Relaxed structures: Ir(001) on Ti-ended PbTiO3(100) (tetragonal perovskite structure)

The metal film is strained to fit the substrate, and the learned potential PET-MAD placed it. DFT then relaxed the substrate's upper half and the film's two nearest planes, with the rest of the film rigid.

The substrate's slab alone (36 O, 12 Pb and 12 Ti atoms), relaxed in r2SCAN+rVV10:
60
Lattice="7.7487 0 0 0 8.43 0 0 0 28.6858" pbc="T T F"
O 1.937 2.619 5.501
O 5.812 2.619 5.501
Pb 3.871 3.999 5.5
Pb 7.746 3.999 5.5
O 1.937 6.834 5.501
O 5.812 6.834 5.501
Pb 3.871 8.214 5.5
Pb 7.746 8.214 5.5
O 1.939 0.454 7.339
O 5.813 0.454 7.339
Ti 1.937 2.232 7.343
Ti 5.811 2.232 7.343
O 1.939 4.669 7.339
O 5.813 4.669 7.339
Ti 1.937 6.447 7.343
Ti 5.811 6.447 7.343
O 0 2.63 7.377
O 3.875 2.63 7.377
O 0 6.845 7.377
O 3.875 6.845 7.377
O 1.937 2.609 9.332
O 5.812 2.609 9.332
Pb 0 4.192 9.332
Pb 3.874 4.192 9.332
O 1.937 6.824 9.332
O 5.812 6.824 9.332
Pb 0 8.407 9.332
Pb 3.874 8.407 9.332
Ti 1.937 2.302 11.242
Ti 5.811 2.302 11.242
O 1.938 4.687 11.249
O 5.812 4.687 11.248
Ti 1.938 6.436 11.218
Ti 5.812 6.436 11.217
O 1.937 0.525 11.268
O 5.812 0.524 11.267
O 0 2.611 11.26
O 3.874 2.61 11.26
O 0 6.837 11.256
O 3.875 6.837 11.256
Pb 3.875 0.081 13.178
Pb 7.748 0.082 13.176
O 1.938 6.848 13.172
O 5.813 6.848 13.172
O 1.936 2.532 13.263
O 5.812 2.53 13.261
Pb 3.873 4.317 13.558
Pb 7.746 4.316 13.553
Ti 1.937 2.189 15.045
Ti 5.813 2.189 15.048
Ti 1.937 6.61 14.989
Ti 5.812 6.608 14.988
O 1.939 0.449 15.117
O 5.811 0.449 15.12
O 1.938 4.824 15.066
O 5.813 4.824 15.066
O 0.002 6.835 15.16
O 3.876 6.833 15.159
O -0.001 2.578 15.277
O 3.874 2.579 15.276

The substrate's slab alone (36 O, 12 Pb and 12 Ti atoms), relaxed in r2SCAN+rVV10:
60
Lattice="7.7487 0 0 0 8.43 0 0 0 28.6858" pbc="T T F"
O 1.937 2.619 5.501
O 5.812 2.619 5.501
Pb 3.871 3.999 5.5
Pb 7.746 3.999 5.5
O 1.937 6.834 5.501
O 5.812 6.834 5.501
Pb 3.871 8.214 5.5
Pb 7.746 8.214 5.5
O 1.939 0.454 7.339
O 5.813 0.454 7.339
Ti 1.937 2.232 7.343
Ti 5.811 2.232 7.343
O 1.939 4.669 7.339
O 5.813 4.669 7.339
Ti 1.937 6.447 7.343
Ti 5.811 6.447 7.343
O 0 2.63 7.377
O 3.875 2.63 7.377
O 0 6.845 7.377
O 3.875 6.845 7.377
O 1.937 2.609 9.332
O 5.812 2.609 9.332
Pb 0 4.192 9.332
Pb 3.874 4.192 9.332
O 1.937 6.824 9.332
O 5.812 6.824 9.332
Pb 0 8.407 9.332
Pb 3.874 8.407 9.332
Ti 1.937 2.259 11.228
Ti 5.812 2.259 11.228
Ti 1.937 6.474 11.228
Ti 5.812 6.474 11.228
O 1.937 0.498 11.259
O 5.812 0.498 11.259
O 0 2.619 11.263
O 3.875 2.619 11.263
O 1.937 4.713 11.259
O 5.812 4.713 11.259
O 0 6.834 11.263
O 3.875 6.834 11.263
O 1.937 2.589 13.215
O 5.812 2.589 13.215
O 1.937 6.804 13.215
O 5.812 6.804 13.215
Pb 0 0.068 13.357
Pb 3.875 0.068 13.357
Pb 0 4.283 13.357
Pb 3.875 4.283 13.357
Ti 1.937 2.282 15.017
Ti 5.812 2.282 15.017
Ti 1.937 6.497 15.017
Ti 5.812 6.497 15.017
O 1.937 0.527 15.071
O 5.812 0.527 15.071
O 1.937 4.742 15.071
O 5.812 4.742 15.071
O 0 2.6 15.217
O 3.875 2.6 15.217
O 0 6.815 15.217
O 3.875 6.815 15.217

The strained film alone (36 Ir atoms), relaxed in r2SCAN+rVV10:
36
Lattice="7.7487 0 0 0 8.43 0 0 0 28.6858" pbc="T T F"
Ir 0.893 1.828 17.48
Ir 3.476 1.828 17.48
Ir 6.059 1.828 17.48
Ir 0.893 4.638 17.48
Ir 3.476 4.638 17.48
Ir 6.059 4.638 17.48
Ir 0.893 7.448 17.48
Ir 3.476 7.448 17.48
Ir 6.059 7.448 17.48
Ir 2.185 0.423 19.308
Ir 4.768 0.423 19.308
Ir 7.351 0.423 19.308
Ir 2.185 3.233 19.308
Ir 4.768 3.233 19.308
Ir 7.351 3.233 19.308
Ir 2.185 6.043 19.308
Ir 4.768 6.043 19.308
Ir 7.351 6.043 19.308
Ir 0.894 1.829 21.25
Ir 3.477 1.829 21.25
Ir 6.06 1.829 21.25
Ir 0.894 4.639 21.25
Ir 3.477 4.639 21.25
Ir 6.06 4.639 21.25
Ir 0.894 7.449 21.25
Ir 3.477 7.449 21.25
Ir 6.06 7.449 21.25
Ir 2.186 0.424 23.167
Ir 4.769 0.424 23.167
Ir 7.351 0.424 23.167
Ir 2.186 3.234 23.167
Ir 4.769 3.234 23.167
Ir 7.351 3.234 23.167
Ir 2.186 6.044 23.167
Ir 4.769 6.044 23.167
Ir 7.351 6.044 23.167
